Relaxed structures from a DFT study of these cases:
- (cyclopentadienyl)tris(dimethylamido)hafnium adsorbed on a full inhibitor layer of HCOOH (bound by HCOOH + OH* → CHO2* + H2O; 4.1 per nm²) on amorphous SiO2 with 4.1 OH per nm²
- the reaction [CHO2]* + HfCp(NMe2)3 → NMe2* + [CHO2]Hf(C5H5)(NMe2)2 (HfCp(NMe2)3 = (cyclopentadienyl)tris(dimethylamido)hafnium) at a full inhibitor layer of HCOOH (bound by HCOOH + OH* → CHO2* + H2O; 4.1 per nm²) on amorphous SiO2 with 4.1 OH per nm²
- (cyclopentadienyl)tris(dimethylamido)hafnium adsorbed on a full inhibitor layer of HCOOH (bound by HCOOH + OH* → CHO2* + H2O; 4.1 per nm²), less one molecule per cell, on amorphous SiO2 with 4.1 OH per nm²
- the reaction O-H* + HfCp(NMe2)3 → O-Hf(C5H5)(NMe2)2* + HNMe2 (HfCp(NMe2)3 = (cyclopentadienyl)tris(dimethylamido)hafnium) at a full inhibitor layer of HCOOH (bound by HCOOH + OH* → CHO2* + H2O; 4.1 per nm²), less one molecule per cell, on amorphous SiO2 with 4.1 OH per nm²
- the reaction [CHO2]* + HfCp(NMe2)3 → NMe2* + [CHO2]Hf(C5H5)(NMe2)2 (HfCp(NMe2)3 = (cyclopentadienyl)tris(dimethylamido)hafnium) at a full inhibitor layer of HCOOH (bound by HCOOH + OH* → CHO2* + H2O; 4.1 per nm²), less one molecule per cell, on amorphous SiO2 with 4.1 OH per nm²

They can include metastable forms and reference structures, such as a clean host or a free molecule. Learned potentials proposed many of the starting structures, and made any amorphous part.

A molecule (C10H18HfN2O2), relaxed in r2SCAN+rVV10:
33
C10H18HfN2O2
O -1.199 -0.272 -2.408
C -0.509 0.613 -2.981
O 0.276 1.337 -2.308
H -0.59 0.756 -4.067
Hf -0.283 0.232 -0.411
C -1.441 2.322 0.415
C -2.418 1.645 -0.346
C -2.724 0.43 0.308
C -1.923 0.347 1.471
C -1.129 1.52 1.537
H -0.975 3.262 0.16
H -2.842 1.982 -1.28
H -3.424 -0.313 -0.042
H -1.913 -0.465 2.181
H -0.407 1.756 2.304
C 1.171 -2.479 -0.076
N -0.092 -1.762 -0.011
C -1.166 -2.706 0.23
H 1.996 -1.796 -0.273
H 1.375 -3.01 0.867
H 1.156 -3.236 -0.873
H -1.016 -3.251 1.174
H -2.134 -2.208 0.277
H -1.221 -3.457 -0.57
C 2.027 0.346 1.469
N 1.62 0.726 0.128
C 2.626 1.572 -0.479
H 2.18 1.225 2.114
H 1.281 -0.299 1.943
H 2.974 -0.213 1.453
H 2.329 1.875 -1.479
H 3.589 1.045 -0.55
H 2.804 2.477 0.122

A molecule (C10H18HfN2O2), relaxed in r2SCAN+rVV10:
33
C10H18HfN2O2
O -0.017 2.153 -1.507
C -0.72 1.7 -2.458
O -1.271 0.577 -2.363
H -0.843 2.302 -3.37
Hf -0.341 0.328 -0.249
C -2.464 1.398 0.604
C -2.792 0.087 0.176
C -2.132 -0.83 1.021
C -1.381 -0.087 1.965
C -1.602 1.291 1.716
H -2.797 2.317 0.146
H -3.404 -0.162 -0.677
H -2.166 -1.906 0.943
H -0.757 -0.504 2.74
H -1.159 2.115 2.253
C 1.465 -2.23 -0.414
N 0.332 -1.479 -0.919
C -0.477 -2.326 -1.777
H 2.063 -1.622 0.263
H 1.141 -3.128 0.133
H 2.11 -2.574 -1.236
H 0.097 -2.669 -2.65
H -0.821 -3.225 -1.243
H -1.35 -1.792 -2.152
C 2.454 1.034 -0.135
N 1.332 0.844 0.776
C 1.718 1.21 2.117
H 3.323 0.437 0.176
H 2.199 0.721 -1.153
H 2.763 2.086 -0.181
H 0.895 1.076 2.816
H 2.043 2.26 2.17
H 2.561 0.598 2.468

A slab (C16H35HfN3O65Si29), relaxed in r2SCAN+rVV10 with the first 34 atoms held:
149
Lattice="12.0481 0 0 -0.1842 12.0409 0 0 0 30" pbc="T T F"
H 6.495 8.504 6
H 1.397 2.37 6.221
H 5.891 4.253 6.189
H 11.44 11.547 6.236
O 0.269 11.591 6.618
O 0.771 2.226 6.933
O 8.161 3.645 7.092
H 10.633 4.226 7.212
Si 6.606 3.958 7.436
Si 6.571 8.685 7.449
Si 0.771 0.764 7.654
O 7.192 10.182 7.744
H 2.94 4.14 7.884
Si 9.444 3.98 8.027
O 5.941 2.668 8.148
O 7.549 7.546 8.092
O 5.076 8.57 8.086
O 2.237 0.405 8.21
O 6.488 5.182 8.481
O 9.145 0.083 8.704
O 11.695 0.874 8.784
O 9.067 5.368 8.81
O 3.884 10.753 8.875
O 9.703 2.679 8.951
Si 7.654 6.183 8.968
Si 7.948 10.878 9.001
Si 3.326 0.06 9.346
Si 10.2 1.178 9.301
Si 4.285 9.267 9.312
O 8.806 9.659 9.647
O 2.968 8.441 9.835
O 6.863 11.426 10.101
O 5.329 9.28 10.562
O 2.308 11.819 10.685
Si 2.987 4.286 9.334
O 2.936 5.879 9.489
O 4.471 1.169 9.661
Si 5.352 2.526 9.664
O 4.374 3.76 9.979
O 1.797 3.539 10.148
O 7.312 6.435 10.526
Si 2.827 7.028 10.588
O 6.516 2.646 10.81
O 10.322 1.088 10.903
Si 9.213 9.478 11.214
O 1.396 6.842 11.334
O 10.699 9.986 11.509
O 11.738 3.255 11.577
O 4.134 7.021 11.564
Si 1.311 3.296 11.682
O 9.003 7.966 11.715
Si 7.11 11.475 11.705
O 9.039 3.179 11.755
Si 10.448 2.357 11.91
Si 4.961 8.389 11.909
Si 7.601 2.459 11.996
Si 7.662 7.087 11.954
Si 2.009 0.278 12.144
O 7.892 0.873 12.091
O 8.209 10.384 12.088
O 1.972 1.91 12.238
O 0.319 11.801 12.322
O 6.403 7.971 12.506
O 1.726 4.588 12.597
O 5.867 11.23 12.718
Si 1.18 6.11 12.776
Si 11.449 10.585 12.812
O 3.974 9.218 12.879
O 7.974 5.995 13.097
O 2.78 11.582 13.229
O 0.28 9.337 13.342
O 10.663 1.806 13.402
O 11.709 6.109 13.385
O 7.161 2.82 13.528
O 1.942 7.147 13.785
O 10.379 11.216 13.891
Si 3.347 10.254 13.96
Si 1.164 8.464 14.385
Si 5.904 11.272 14.352
Si 10.265 0.669 14.456
Si 8.321 6.19 14.668
O 6.17 0.753 14.844
Si 7.36 1.823 14.792
O 9.689 7.052 14.803
O 7.187 10.339 14.816
O 8.729 0.965 14.871
Si 11.228 6.591 14.874
O 2.297 9.47 14.915
O 4.552 10.669 14.947
O 5.553 5.651 14.997
O 0.374 3.638 15.096
O 1.011 0.108 15.226
O 8.595 4.826 15.447
C 5.891 6.733 15.395
O 7.165 7.164 15.384
O 0.083 7.832 15.421
H 2.971 1.706 15.528
H 3.041 3.458 15.71
H 7.875 4.273 15.791
H 5.214 7.485 15.82
O 11.078 0.956 15.869
C 11.7 4.109 15.93
C 0.36 0.773 15.987
O 11.365 5.41 16.003
H 4.455 2.468 16.1
O 7.194 2.751 16.145
H 2.839 5.569 16.07
H 8.49 9.564 16.136
C 7.667 10.286 16.072
C 3.357 2.518 16.158
H 11.228 3.546 16.741
H 0.77 1.304 16.856
O 7.253 10.945 16.985
C 2.931 5.74 17.133
H 2.742 0.274 17.392
C 6.845 2.319 17.398
H 6.745 1.227 17.467
N 2.892 2.389 17.531
H 4.969 4.948 17.586
H 0.978 6.653 17.662
C 4.064 5.428 17.927
H 4.294 0.857 17.982
C 3.209 1.053 18.015
C 1.954 6.316 17.973
O 6.688 3.094 18.286
H 10.982 2.245 18.456
H 10.416 4.676 18.583
Hf 2.288 3.9 18.811
H 2.88 0.919 19.046
H 0.502 1.718 19.104
N 0.248 3.815 19.056
C 11.762 2.472 19.203
H 11.63 5.803 19.208
C 11.251 4.786 19.294
C 3.786 5.826 19.257
C 2.477 6.368 19.286
H 4.781 2.841 19.891
H 4.448 5.717 20.103
H 11.302 2.331 20.192
H 1.967 6.745 20.161
H 10.822 4.667 20.3
N 2.808 3.091 20.598
C 4.201 2.751 20.814
H 4.309 1.716 21.169
H 1.006 3.288 21.647
H 4.67 3.405 21.566
C 2.044 3.005 21.822
H 2.059 1.983 22.231
H 2.45 3.667 22.602

A slab (C16H35HfN3O65Si29), relaxed in r2SCAN+rVV10 with the first 34 atoms held:
149
Lattice="12.0481 0 0 -0.1842 12.0409 0 0 0 30" pbc="T T F"
H 6.495 8.504 6
H 1.397 2.37 6.221
H 5.891 4.253 6.189
H 11.44 11.547 6.236
O 0.269 11.591 6.618
O 0.771 2.226 6.933
O 8.161 3.645 7.092
H 10.633 4.226 7.212
Si 6.606 3.958 7.436
Si 6.571 8.685 7.449
Si 0.771 0.764 7.654
O 7.192 10.182 7.744
H 2.94 4.14 7.884
Si 9.444 3.98 8.027
O 5.941 2.668 8.148
O 7.549 7.546 8.092
O 5.076 8.57 8.086
O 2.237 0.405 8.21
O 6.488 5.182 8.481
O 9.145 0.083 8.704
O 11.695 0.874 8.784
O 9.067 5.368 8.81
O 3.884 10.753 8.875
O 9.703 2.679 8.951
Si 7.654 6.183 8.968
Si 7.948 10.878 9.001
Si 3.326 0.06 9.346
Si 10.2 1.178 9.301
Si 4.285 9.267 9.312
O 8.806 9.659 9.647
O 2.968 8.441 9.835
O 6.863 11.426 10.101
O 5.329 9.28 10.562
O 2.308 11.819 10.685
Si 3.009 4.301 9.331
O 3.003 5.895 9.471
O 4.477 1.164 9.663
Si 5.362 2.519 9.665
O 4.379 3.748 9.989
O 1.798 3.599 10.152
O 7.305 6.466 10.514
Si 2.851 7.026 10.585
O 6.546 2.654 10.793
O 10.324 1.077 10.905
Si 9.208 9.477 11.211
O 1.412 6.792 11.304
O 10.696 10.004 11.458
O 11.745 3.242 11.574
O 4.137 7.034 11.583
Si 1.32 3.308 11.675
O 9.014 7.967 11.726
Si 7.105 11.469 11.71
Si 10.486 2.311 11.935
O 9.068 3.153 11.862
Si 4.97 8.403 11.926
Si 7.591 2.437 12.009
Si 7.664 7.095 11.952
Si 2.013 0.292 12.141
O 7.913 0.866 12.056
O 8.202 10.374 12.091
O 1.99 1.926 12.214
O 0.316 11.828 12.293
O 6.413 7.975 12.516
O 1.699 4.573 12.646
O 5.877 11.265 12.746
Si 1.181 6.121 12.768
Si 11.457 10.593 12.754
O 3.983 9.244 12.884
O 7.981 5.94 13.016
O 2.772 11.604 13.232
O 0.305 9.351 13.257
O 10.755 1.784 13.432
O 11.715 6.099 13.382
O 7.107 2.81 13.517
H 9.283 3.874 13.659
O 1.93 7.182 13.754
O 10.402 11.196 13.854
Si 3.352 10.28 13.966
Si 1.147 8.497 14.347
Si 5.905 11.321 14.389
Si 10.273 0.633 14.457
O 9.328 4.289 14.532
Si 8.565 5.724 14.506
O 8.727 0.964 14.764
Si 7.378 1.865 14.83
H 0.082 3.823 14.792
O 6.174 0.8 14.879
Si 11.263 6.564 14.899
O 9.677 6.855 14.88
O 2.261 9.518 14.894
O 7.154 10.348 14.86
H 4.702 5.052 15.032
O 4.539 10.715 14.956
H 2.94 4.995 15.107
O 1.04 0.66 15.19
O 0.029 7.895 15.358
O 7.262 5.82 15.498
C 3.856 4.77 15.678
H 3.896 3.691 15.822
C 11.926 4.109 15.836
O 10.976 0.746 15.944
O 11.656 5.416 15.999
H 4.982 7.053 16.022
C 0.264 0.735 16.107
C 7.731 10.335 16.082
O 7.324 2.769 16.181
H 3.265 7.383 16.233
H 8.437 9.497 16.157
C 4.131 6.892 16.704
O 11.96 3.347 16.753
C 7.4 5.682 16.847
H 2.543 2.334 16.892
N 3.908 5.475 16.944
O 7.511 11.131 16.947
H 0.541 0.782 17.164
H 8.74 1.757 17.306
H 6.414 5.64 17.326
C 7.896 2.455 17.392
O 8.467 5.613 17.385
H 4.34 7.416 17.64
H 5.077 2.537 17.782
C 2.849 2.472 17.917
H 0.44 7.13 17.974
H 2.164 7.416 18.257
C 4.182 2.57 18.385
O 7.494 2.929 18.403
C 1.245 7.043 18.717
Hf 3.215 4.842 18.815
H 0.909 2.612 18.982
C 1.986 2.599 19.026
H 11.39 5.174 19.066
N 1.395 5.674 19.184
H 6.114 4.979 19.382
H 1 7.722 19.548
H 6.365 6.701 19.721
C 4.141 2.753 19.787
C 0.159 5.236 19.799
C 5.815 5.801 20.038
N 4.38 6.008 20.011
C 2.78 2.776 20.182
H 0.274 4.26 20.267
H 4.997 2.866 20.435
H 11.892 5.943 20.579
H 4.443 7.975 20.784
H 6.169 5.549 21.049
C 3.98 6.997 20.989
H 2.898 7.124 20.987
H 2.417 2.924 21.189
H 4.287 6.707 22.005

A slab (C16H35HfN3O65Si29), relaxed in r2SCAN+rVV10 with the first 34 atoms held:
149
Lattice="12.0481 0 0 -0.1842 12.0409 0 0 0 30" pbc="T T F"
H 6.495 8.504 6
H 1.397 2.37 6.221
H 5.891 4.253 6.189
H 11.44 11.547 6.236
O 0.269 11.591 6.618
O 0.771 2.226 6.933
O 8.161 3.645 7.092
H 10.633 4.226 7.212
Si 6.606 3.958 7.436
Si 6.571 8.685 7.449
Si 0.771 0.764 7.654
O 7.192 10.182 7.744
H 2.94 4.14 7.884
Si 9.444 3.98 8.027
O 5.941 2.668 8.148
O 7.549 7.546 8.092
O 5.076 8.57 8.086
O 2.237 0.405 8.21
O 6.488 5.182 8.481
O 9.145 0.083 8.704
O 11.695 0.874 8.784
O 9.067 5.368 8.81
O 3.884 10.753 8.875
O 9.703 2.679 8.951
Si 7.654 6.183 8.968
Si 7.948 10.878 9.001
Si 3.326 0.06 9.346
Si 10.2 1.178 9.301
Si 4.285 9.267 9.312
O 8.806 9.659 9.647
O 2.968 8.441 9.835
O 6.863 11.426 10.101
O 5.329 9.28 10.562
O 2.308 11.819 10.685
Si 2.987 4.286 9.335
O 2.933 5.88 9.488
O 4.471 1.169 9.661
Si 5.353 2.526 9.665
O 4.374 3.76 9.981
O 1.797 3.538 10.148
O 7.311 6.435 10.526
Si 2.827 7.028 10.588
O 6.517 2.645 10.811
O 10.323 1.088 10.904
Si 9.213 9.476 11.214
O 1.398 6.841 11.337
O 10.7 9.985 11.508
O 11.738 3.255 11.578
O 4.136 7.019 11.562
Si 1.312 3.295 11.683
O 9.005 7.963 11.715
Si 7.11 11.473 11.705
O 9.04 3.177 11.759
Si 10.449 2.356 11.912
Si 4.962 8.388 11.909
Si 7.601 2.456 11.997
Si 7.662 7.086 11.954
Si 2.01 0.277 12.145
O 7.893 0.871 12.091
O 8.208 10.381 12.088
O 1.973 1.91 12.239
O 0.32 11.8 12.323
O 6.404 7.971 12.506
O 1.727 4.586 12.599
O 5.868 11.229 12.72
Si 1.181 6.108 12.779
Si 11.451 10.583 12.811
O 3.972 9.216 12.878
O 7.971 5.992 13.096
O 2.783 11.582 13.229
O 0.283 9.334 13.338
O 10.666 1.803 13.404
O 11.71 6.107 13.386
O 7.159 2.816 13.529
O 1.942 7.144 13.789
O 10.38 11.212 13.891
Si 3.348 10.253 13.961
Si 1.165 8.463 14.386
Si 5.906 11.269 14.355
Si 10.267 0.666 14.457
Si 8.322 6.185 14.667
O 6.172 0.748 14.85
Si 7.361 1.819 14.793
O 9.688 7.054 14.799
O 7.188 10.334 14.817
O 8.731 0.962 14.871
Si 11.226 6.591 14.875
O 2.298 9.469 14.916
O 4.553 10.665 14.948
O 5.572 5.612 15.031
O 0.364 3.637 15.101
O 1.013 0.105 15.216
O 8.605 4.818 15.44
C 5.898 6.7 15.422
O 7.164 7.152 15.39
O 0.08 7.835 15.42
H 3.01 1.699 15.492
H 2.94 3.45 15.663
H 7.886 4.267 15.79
O 11.082 0.95 15.871
C 11.688 4.109 15.932
H 5.214 7.443 15.857
C 0.366 0.768 15.982
H 4.442 2.585 16.027
O 11.361 5.413 16.007
C 3.344 2.544 16.109
O 7.201 2.749 16.146
H 2.966 5.56 16.095
H 8.503 9.559 16.126
C 7.681 10.284 16.068
H 11.203 3.545 16.735
H 0.78 1.296 16.851
O 7.281 10.949 16.983
C 3.004 5.732 17.16
H 2.8 0.269 17.342
C 6.894 2.315 17.408
H 6.804 1.222 17.482
N 2.918 2.385 17.492
H 1.012 6.608 17.604
H 5.034 4.974 17.706
H 4.364 0.876 17.873
C 3.278 1.052 17.952
C 4.105 5.438 18.006
C 1.98 6.288 17.957
O 6.757 3.09 18.3
H 11.007 2.216 18.433
H 10.433 4.638 18.596
Hf 2.315 3.875 18.796
H 2.993 0.905 18.994
N 0.274 3.78 19.039
H 0.527 1.683 19.078
C 11.787 2.437 19.18
H 11.659 5.768 19.192
C 11.281 4.752 19.291
C 3.759 5.827 19.323
C 2.441 6.345 19.293
H 4.824 2.869 19.872
H 1.885 6.711 20.144
H 11.326 2.292 20.169
H 4.384 5.727 20.198
H 10.87 4.638 20.306
N 2.838 3.038 20.569
C 4.239 2.734 20.786
H 4.376 1.69 21.108
H 1.024 3.153 21.608
H 4.682 3.376 21.563
C 2.069 2.895 21.783
H 2.11 1.863 22.163
H 2.45 3.546 22.586

A slab (C5H12O65Si29), relaxed in r2SCAN+rVV10 with the first 34 atoms held:
111
Lattice="12.0481 0 0 -0.1842 12.0409 0 0 0 25" pbc="T T F"
H 6.495 8.504 6
H 1.397 2.37 6.221
H 5.891 4.253 6.189
H 11.44 11.547 6.235
O 0.269 11.591 6.618
O 0.771 2.226 6.933
O 8.161 3.645 7.092
H 10.633 4.226 7.212
Si 6.606 3.958 7.436
Si 6.571 8.685 7.449
Si 0.771 0.764 7.654
O 7.192 10.182 7.744
H 2.94 4.14 7.884
Si 9.444 3.98 8.027
O 5.941 2.668 8.148
O 7.549 7.546 8.092
O 5.076 8.57 8.086
O 2.237 0.405 8.21
O 6.488 5.182 8.481
O 9.145 0.083 8.704
O 11.695 0.874 8.784
O 9.067 5.368 8.81
O 3.884 10.753 8.875
O 9.703 2.679 8.951
Si 7.654 6.183 8.968
Si 7.948 10.878 9.001
Si 3.326 0.06 9.347
Si 10.2 1.178 9.301
Si 4.285 9.267 9.312
O 8.806 9.659 9.647
O 2.968 8.441 9.835
O 6.863 11.426 10.101
O 5.329 9.28 10.562
O 2.308 11.819 10.685
Si 3.004 4.291 9.331
O 2.975 5.886 9.471
O 4.475 1.169 9.663
Si 5.366 2.523 9.673
O 4.382 3.756 9.983
O 1.805 3.563 10.149
O 7.336 6.429 10.536
Si 2.839 7.022 10.58
O 6.526 2.666 10.826
O 10.33 1.079 10.903
Si 9.207 9.488 11.212
O 1.4 6.793 11.304
O 10.702 9.988 11.459
O 11.748 3.236 11.578
O 4.133 7.024 11.57
Si 1.319 3.282 11.672
O 9.018 7.976 11.728
Si 7.102 11.488 11.709
O 9.068 3.172 11.785
Si 10.465 2.329 11.928
Si 4.958 8.395 11.914
O 7.914 0.881 12.05
Si 7.618 2.462 12.013
Si 7.671 7.106 11.958
Si 2.007 0.271 12.142
O 8.196 10.385 12.087
O 1.984 1.905 12.23
O 0.314 11.803 12.28
O 6.411 7.993 12.484
O 1.708 4.554 12.633
Si 1.158 6.086 12.749
O 5.847 11.306 12.722
Si 11.471 10.565 12.756
O 3.982 9.222 12.892
O 7.978 6.056 13.146
O 2.754 11.562 13.228
O 11.678 6.043 13.341
O 0.313 9.317 13.26
O 10.733 1.768 13.417
O 7.205 2.813 13.556
O 1.899 7.117 13.769
O 10.421 11.157 13.858
Si 3.327 10.244 13.971
Si 10.288 0.603 14.436
Si 1.122 8.438 14.355
Si 5.87 11.365 14.364
O 8.725 0.821 14.732
H 11.89 3.596 14.731
Si 8.166 6.287 14.739
Si 7.444 1.808 14.822
O 7.182 10.464 14.789
O 6.16 0.837 14.884
Si 11.308 6.402 14.903
O 2.263 9.44 14.902
O 4.525 10.716 14.942
O 9.719 6.483 15.094
O 1.043 0.243 15.21
O 5.358 6.805 15.173
O 7.425 7.704 15.234
O -0.028 7.811 15.328
C 6.099 7.718 15.438
H 6.535 5.138 15.561
O 7.501 5.116 15.611
C 0.159 3.968 15.716
O 11.022 0.763 15.91
O 9.584 3.298 15.947
O 11.949 5.282 15.911
H 5.767 8.661 15.885
H 8.731 9.988 15.984
C 7.733 10.439 16.022
C 0.291 0.563 16.091
O 7.493 2.562 16.288
O 0.696 3.301 16.546
C 8.624 3.178 16.662
O 7.191 10.843 17.008
H 0.573 0.71 17.137
H 8.563 3.534 17.696

A slab (C16H35HfN3O65Si29), relaxed in r2SCAN+rVV10 with the first 34 atoms held:
149
Lattice="12.0481 0 0 -0.1842 12.0409 0 0 0 30" pbc="T T F"
H 6.495 8.504 6
H 1.397 2.37 6.221
H 5.891 4.253 6.189
H 11.44 11.547 6.235
O 0.269 11.591 6.618
O 0.771 2.226 6.933
O 8.161 3.645 7.092
H 10.633 4.226 7.212
Si 6.606 3.958 7.436
Si 6.571 8.685 7.449
Si 0.771 0.764 7.654
O 7.192 10.182 7.744
H 2.94 4.14 7.884
Si 9.444 3.98 8.027
O 5.941 2.668 8.148
O 7.549 7.546 8.092
O 5.076 8.57 8.086
O 2.237 0.405 8.21
O 6.488 5.182 8.481
O 9.145 0.083 8.704
O 11.695 0.874 8.784
O 9.067 5.368 8.81
O 3.884 10.753 8.875
O 9.703 2.679 8.951
Si 7.654 6.183 8.968
Si 7.948 10.878 9.001
Si 3.326 0.06 9.346
Si 10.2 1.178 9.301
Si 4.285 9.267 9.312
O 8.806 9.659 9.647
O 2.968 8.441 9.835
O 6.863 11.426 10.101
O 5.329 9.28 10.562
O 2.308 11.819 10.685
Si 3.012 4.3 9.328
O 2.982 5.893 9.475
O 4.471 1.172 9.665
Si 5.361 2.525 9.664
O 4.386 3.762 9.985
O 1.817 3.572 10.146
O 7.353 6.414 10.549
Si 2.831 7.028 10.585
O 6.537 2.675 10.792
O 10.338 1.079 10.901
Si 9.189 9.476 11.219
O 1.385 6.796 11.296
O 11.753 3.254 11.532
O 10.685 9.984 11.464
O 4.114 7.034 11.588
Si 1.318 3.292 11.661
O 9.006 7.969 11.748
Si 7.105 11.501 11.704
O 9.085 3.186 11.753
Si 10.48 2.346 11.905
Si 4.959 8.401 11.919
O 7.926 0.895 12.023
Si 7.636 2.477 11.965
Si 7.667 7.08 11.993
Si 2.005 0.279 12.138
O 8.186 10.388 12.091
O 1.984 1.916 12.227
O 0.311 11.812 12.261
O 6.405 7.991 12.48
O 1.683 4.562 12.636
Si 1.124 6.096 12.741
Si 11.474 10.572 12.74
O 5.839 11.349 12.71
O 3.986 9.247 12.888
H 4.578 4.127 13.143
O 7.925 6.057 13.212
O 0.335 9.338 13.242
O 2.74 11.575 13.24
O 11.65 6.055 13.335
O 10.783 1.799 13.39
O 7.202 2.845 13.492
H 5.643 5.409 13.758
O 1.881 7.122 13.761
O 10.456 11.182 13.864
C 4.739 4.847 13.954
H 3.902 5.54 13.983
Si 3.333 10.256 13.974
Si 5.866 11.424 14.349
Si 10.326 0.641 14.408
Si 1.112 8.45 14.352
H 3.829 2.468 14.451
O 8.756 0.863 14.663
Si 7.481 1.844 14.75
H 11.949 3.642 14.754
Si 8.067 6.335 14.83
O 7.201 10.568 14.778
O 6.173 0.902 14.857
Si 11.246 6.43 14.892
O 2.265 9.445 14.902
O 4.53 10.763 14.938
O 9.672 6.487 15.084
O 1.083 0.508 15.206
H 5.74 3.679 15.247
O 7.547 7.902 15.18
C 3.773 3.146 15.309
H 2.809 3.651 15.276
N 4.845 4.155 15.253
O 5.366 7.336 15.289
O -0.06 7.836 15.303
O 9.528 3.526 15.628
C 6.305 8.055 15.628
C 0.082 4.016 15.773
O 7.239 5.391 15.779
O 11.017 0.811 15.901
O 11.909 5.331 15.922
H 2.752 6.199 15.874
H 8.829 10.15 15.88
C 7.856 10.65 15.953
C 0.294 0.698 16.094
H 3.824 2.556 16.22
O 7.539 2.666 16.165
H 6.155 8.964 16.209
C 8.621 3.421 16.418
O 0.483 3.335 16.671
C 3.1 6.17 16.895
O 7.416 11.174 16.936
H 0.547 0.776 17.153
Hf 5.558 5.694 17.164
H 3.724 8.269 17.242
H 5.338 2.583 17.447
H 8.57 3.847 17.423
H 2.783 4.046 17.496
H 8.786 7.753 17.481
C 3.619 7.263 17.619
C 3.136 5.033 17.739
H 8.522 6.013 17.698
N 6.789 7.205 17.972
C 8.23 6.997 18.056
C 5.728 2.87 18.422
N 6.278 4.209 18.415
H 7.226 9.219 18.437
H 5.512 8.828 18.467
H 6.493 2.123 18.679
C 6.502 8.437 18.693
C 3.984 6.794 18.905
C 3.673 5.425 18.976
H 8.567 7.086 19.098
H 4.912 2.765 19.16
C 6.809 4.494 19.733
H 4.413 7.376 19.703
H 3.856 4.779 19.82
H 7.139 5.527 19.817
H 6.568 8.288 19.78
H 7.663 3.839 19.972
H 6.056 4.321 20.522

A slab (C14H28HfN2O65Si29), relaxed in r2SCAN+rVV10 with the first 34 atoms held:
139
Lattice="12.0481 0 0 -0.1842 12.0409 0 0 0 30" pbc="T T F"
H 6.495 8.504 6
H 1.397 2.37 6.221
H 5.891 4.253 6.189
H 11.44 11.547 6.235
O 0.269 11.591 6.618
O 0.771 2.226 6.933
O 8.161 3.645 7.092
H 10.633 4.226 7.212
Si 6.606 3.958 7.436
Si 6.571 8.685 7.449
Si 0.771 0.764 7.654
O 7.192 10.182 7.744
H 2.94 4.14 7.884
Si 9.444 3.98 8.027
O 5.941 2.668 8.148
O 7.549 7.546 8.092
O 5.076 8.57 8.086
O 2.237 0.405 8.21
O 6.488 5.182 8.481
O 9.145 0.083 8.704
O 11.695 0.874 8.784
O 9.067 5.368 8.81
O 3.884 10.753 8.875
O 9.703 2.679 8.951
Si 7.654 6.183 8.968
Si 7.948 10.878 9.001
Si 3.326 0.06 9.346
Si 10.2 1.178 9.301
Si 4.285 9.267 9.312
O 8.806 9.659 9.647
O 2.968 8.441 9.835
O 6.863 11.426 10.101
O 5.329 9.28 10.562
O 2.308 11.819 10.685
Si 3.009 4.303 9.331
O 2.982 5.895 9.491
O 4.472 1.17 9.665
Si 5.36 2.525 9.663
O 4.383 3.76 9.984
O 1.811 3.579 10.149
O 7.358 6.408 10.549
Si 2.838 7.032 10.6
O 6.542 2.674 10.786
O 10.346 1.089 10.9
Si 9.194 9.472 11.216
O 1.401 6.798 11.332
O 10.691 9.98 11.459
O 11.755 3.268 11.556
O 4.125 7.042 11.6
Si 1.323 3.298 11.669
O 9.021 7.962 11.747
Si 7.117 11.503 11.704
O 9.087 3.189 11.771
Si 10.485 2.349 11.913
Si 4.967 8.409 11.924
O 7.946 0.896 12.006
Si 7.636 2.474 11.96
Si 7.671 7.086 11.982
Si 2.005 0.285 12.136
O 8.194 10.387 12.091
O 1.982 1.917 12.223
O 0.314 11.808 12.262
O 6.439 8.036 12.445
O 1.713 4.559 12.647
Si 11.483 10.562 12.734
O 5.866 11.374 12.736
Si 1.157 6.088 12.779
O 3.991 9.28 12.87
O 7.903 6.057 13.211
O 0.349 9.326 13.226
O 2.737 11.591 13.246
O 10.789 1.77 13.385
O 11.684 6.033 13.392
O 7.172 2.822 13.485
O 1.904 7.123 13.795
O 10.469 11.158 13.871
Si 3.336 10.271 13.968
Si 1.127 8.457 14.349
Si 10.324 0.618 14.401
H 4.41 4.761 14.445
Si 5.879 11.421 14.374
O 8.749 0.835 14.653
Si 7.492 1.845 14.744
Si 8.07 6.34 14.813
O 5.255 7.387 14.811
O 7.195 10.529 14.802
O 6.204 0.886 14.93
H 0.285 3.742 14.902
Si 11.247 6.457 14.922
O 2.27 9.462 14.902
O 4.527 10.778 14.941
O 9.661 6.571 15.079
O 1.071 0.577 15.206
O 7.428 7.827 15.237
O -0.047 7.863 15.315
O 9.62 3.489 15.392
C 6.109 8.007 15.392
C 4.133 4.588 15.475
H 4.679 2.447 15.815
O 7.356 5.311 15.787
O 10.997 0.8 15.905
C 0.156 4.097 15.936
H 8.792 10.086 15.94
O 11.823 5.386 16.027
C 7.788 10.522 16.009
C 0.279 0.736 16.096
O 7.672 2.693 16.15
H 3.37 6.571 16.093
H 5.892 8.82 16.091
C 4.295 3.379 16.203
C 8.823 3.378 16.288
C 3.573 5.545 16.351
O 0.357 3.428 16.905
O 7.274 10.918 17.017
H 0.533 0.831 17.155
Hf 5.891 5.012 17.204
H 8.937 3.766 17.305
C 3.834 3.596 17.522
C 3.4 4.934 17.617
H 6.134 1.994 17.94
H 7.415 8.3 17.896
N 5.859 6.864 18.035
H 7.97 6.631 18.078
H 3.871 7.539 18.136
H 5.084 8.828 18.105
H 3.827 2.87 18.319
C 7.194 7.342 18.382
H 2.995 5.402 18.501
C 4.864 7.818 18.479
N 6.683 3.886 18.727
C 6.577 2.438 18.829
H 7.564 1.973 18.966
H 7.297 7.498 19.464
H 4.843 7.887 19.576
H 5.963 2.153 19.696
C 7.173 4.401 19.995
H 7.219 5.486 20.002
H 8.18 4.017 20.217
H 6.523 4.09 20.826
